Relaxed structures from a DFT study of gaseous SbF3; name: antimony trifluoride

They can include metastable forms and fragments. An ion may have rearranged or come apart. Learned potentials proposed many of the starting structures.

The neutral form of SbF3 (3 F and 1 Sb atoms, singlet), relaxed in ωB97X-D3(BJ):
4
pbc="F F F"
Sb -0.617 -0.044 -0.418
F 0.981 -0.922 -0.906
F 0.22 1.606 -0.05
F -0.584 -0.64 1.373

The cation of SbF3 (3 F and 1 Sb atoms, charge +1, doublet), relaxed in ωB97X-D3(BJ):
4
pbc="F F F"
Sb -0.348 -0.123 -0.399
F 1.314 -0.871 -0.634
F -0.056 1.683 -0.222
F -0.911 -0.689 1.256

The anion of SbF3 (3 F and 1 Sb atoms, charge -1, doublet), relaxed in ωB97X-D3(BJ):
4
pbc="F F F"
Sb -0.287 0.341 0.377
F 0.664 -0.793 -0.881
F 0.378 1.892 -0.819
F -0.756 -1.439 1.322
